Relaxed surfaces of KCuIn2S4 (R3m)

Miller indices refer to the conventional cell with roughly a = 3.8 Å, c = 39.7 Å. A slab's termination, or an adsorbate's site, needn't be the most stable one. Unless it was free, the lattice is the bulk crystal's, which may come from another functional.

A (10-14) slab (4 Cu, 8 In, 4 K and 16 S atoms), relaxed in r2SCAN+rVV10 with the first 11 atoms held:
32
Lattice="3.8172 0 0 0 14.2226 0 0 0 28.0797" pbc="T T F"
S 1.909 4.616 12.083
K 0 7.145 12.418
S 1.909 9.508 12.806
Cu 1.909 0.768 13.337
In 0 11.263 13.393
S 1.909 12.915 14.014
S 0 2.088 14.066
In 1.909 3.961 14.615
S 0 5.64 15.226
K 1.909 8.169 15.561
S 0 10.533 15.949
S 0 0.315 7.584
In 1.909 1.705 8.518
S 0 3.58 8.806
K 1.909 6.057 8.794
Cu 0 13.322 9.341
S 0 8.43 9.481
In 1.909 9.938 10.288
S 0 11.7 10.706
S 1.909 1.221 11.065
In 0 2.986 11.319
Cu 0 1.763 16.344
In 1.909 12.198 16.538
S 0 13.947 17.114
S 1.909 3.291 17.194
In 0 5.188 17.712
Cu 1.909 1.402 18.25
S 1.909 6.608 18.55
K 0 9.11 19.116
S 1.909 11.534 19.142
In 0 13.337 19.597
S 1.909 0.624 20.327

A (11-20) slab (6 Cu, 12 In, 6 K and 24 S atoms), relaxed in r2SCAN+rVV10 with the first 16 atoms held:
48
Lattice="6.6115 0 0 2.2038 13.5223 0 0 0 25.1029" pbc="T T F"
S 6.612 0.041 11.597
In 2.204 1.651 11.597
S 4.408 3.059 11.597
K 6.612 5.359 11.597
S 2.204 7.486 11.597
In 4.408 8.973 11.597
S 6.612 10.351 11.597
Cu 6.612 12.534 11.597
S 3.306 0.041 13.506
In 5.51 1.651 13.506
S 1.102 3.059 13.506
K 3.306 5.359 13.506
S 5.51 7.486 13.506
In 7.713 8.973 13.506
S 3.306 10.351 13.506
Cu 3.306 12.534 13.506
K 6.607 5.406 7.255
S 4.17 3.045 7.52
S 2.268 7.681 7.586
S 0.229 0.333 7.739
S 6.271 10.343 7.702
In 2.225 1.692 8.091
In 4.301 8.926 8.062
Cu 5.303 11.686 9.194
In 5.49 1.844 9.399
K 3.263 5.361 9.5
In 7.636 8.96 9.542
S 5.559 7.368 9.628
Cu 2.833 12.612 9.564
S 1.004 3.26 9.682
S 3.468 0.214 9.807
S 3.24 10.467 9.782
S 0.163 0.214 15.296
S 6.546 10.467 15.321
S 4.309 3.26 15.421
S 2.254 7.368 15.475
Cu 6.138 12.612 15.539
K 6.569 5.361 15.603
In 4.33 8.96 15.561
In 2.184 1.844 15.704
Cu 1.997 11.686 15.909
In 5.531 1.692 17.012
In 7.607 8.926 17.041
S 3.535 0.333 17.364
S 2.966 10.343 17.401
S 5.574 7.681 17.517
S 0.864 3.045 17.583
K 3.302 5.406 17.848

A (10-14) slab (4 Cu, 8 In, 4 K and 16 S atoms), relaxed in r2SCAN+rVV10 with the first 11 atoms held:
32
Lattice="3.8172 0 0 0 14.2226 0 0 0 27.7435" pbc="T T F"
S 1.909 8.817 12.13
S 0 12.213 12.183
In 1.909 14.085 12.731
S 0 1.542 13.343
K 1.909 4.071 13.678
S 0 6.435 14.066
Cu 0 11.917 14.597
In 1.909 8.19 14.653
S 0 9.842 15.273
S 1.909 13.237 15.326
In 0 0.887 15.874
S 0 4.961 7.33
In 1.909 6.195 8.323
S 0 7.99 8.944
S 1.909 11.485 8.913
Cu 0 10.147 9.2
K 0 3.127 9.763
In 0 13.132 9.782
S 1.909 0.604 10.172
S 1.909 5.422 10.873
Cu 1.909 10.685 11.013
In 0 7.171 11.399
S 1.909 2.64 16.383
K 0 5.15 16.881
S 1.909 7.54 17.575
Cu 1.909 12.681 17.576
In 0 9.462 17.765
S 0 0.055 18.308
S 1.909 10.825 18.75
In 1.909 1.922 18.817
S 0 3.377 19.761
K 1.909 5.754 20.155

A (10-11) slab (8 Cu, 16 In, 8 K and 32 S atoms), relaxed in r2SCAN+rVV10 with the first 20 atoms held:
64
Lattice="7.6343 0 0 -1.9086 13.5672 0 0 0 28.7394" pbc="T T F"
In 0 2.004 12.474
In 3.817 2.004 12.474
In 1.909 9.391 12.978
In 5.726 9.391 12.978
S 1.909 3.496 13.458
S 5.726 3.496 13.458
Cu 0 13.029 13.787
Cu 3.817 13.029 13.787
S 0 10.854 13.964
S 3.817 10.854 13.964
K 0 5.879 14.37
K 3.817 5.879 14.37
S 0 0.578 14.802
S 3.817 0.578 14.802
S 1.909 8.088 15.295
S 5.726 8.088 15.295
In 1.909 2.272 15.769
In 5.726 2.272 15.769
In 0 9.659 16.273
In 3.817 9.659 16.273
K -0.002 5.583 7.289
S 3.821 0.346 8.123
S 0.003 0.35 8.14
S 1.898 7.642 8.494
S 5.733 7.642 8.495
In 1.918 1.495 9.362
In 5.721 1.497 9.362
Cu 1.919 12.358 9.593
Cu 5.723 12.367 9.619
In -0.001 8.825 9.69
In 3.816 8.81 9.679
S -0.001 3.248 10.054
S 3.815 3.185 10.131
S 1.916 10.457 10.538
S 5.719 10.454 10.54
K 1.945 5.561 10.828
K 5.686 5.561 10.828
S 1.895 0.394 11.705
S 5.737 0.395 11.702
S 3.815 7.783 12.047
S 0 7.78 12.052
S -0.022 3.834 16.716
S 3.799 3.835 16.705
Cu 1.424 13.269 16.914
Cu 5.159 13.276 16.89
S 1.939 11.174 17.226
S 5.715 11.185 17.222
K 1.832 6.175 17.832
K 5.717 6.179 17.858
S 2.069 1.1 18.197
S 5.891 1.13 18.235
S -0.039 8.458 18.699
S 3.773 8.363 18.856
In 3.685 2.893 19.065
In -0.144 2.952 19.099
Cu 0.026 12.783 19.195
Cu 3.833 12.792 19.189
In 1.876 10.104 19.52
In 5.705 10.104 19.516
S 1.76 4.002 20.251
S 5.53 4.015 20.262
S -0.019 11.295 20.748
S 3.8 11.295 20.735
K 3.64 6.267 21.352

A (10-17) slab (4 Cu, 8 In, 4 K and 16 S atoms), relaxed in r2SCAN+rVV10 with the first 16 atoms held:
32
Lattice="3.8172 0 0 -1.9086 15.5676 0 0 0 25.2557" pbc="T T F"
Cu 1.909 12.525 10.651
S 0 13.965 11.099
S 1.909 7.049 11.238
In 0 0.342 11.258
K 0 4.655 11.335
S 1.909 2.111 11.518
In 0 8.886 11.459
S 1.909 10.629 11.733
Cu 0 14.163 13.523
S 0 0.036 13.97
In 1.909 1.98 14.129
S 0 8.687 14.11
K 1.909 6.293 14.206
In 1.909 10.524 14.33
S 0 3.749 14.389
S 0 12.267 14.604
K 1.909 3.033 8.109
S 0 5.52 8.155
S 1.909 12.452 8.253
S 0 0.494 8.541
Cu 0 11.149 8.577
In 0 14.292 8.567
In 1.909 7.142 8.715
S 0 8.968 8.754
Cu 0 0.022 16.429
S 1.909 1.582 16.681
In 0 3.602 16.918
S 1.909 10.394 17.034
In 0 12.302 17.12
S 1.909 5.178 17.463
K 0 7.952 17.471
S 1.909 13.842 17.772
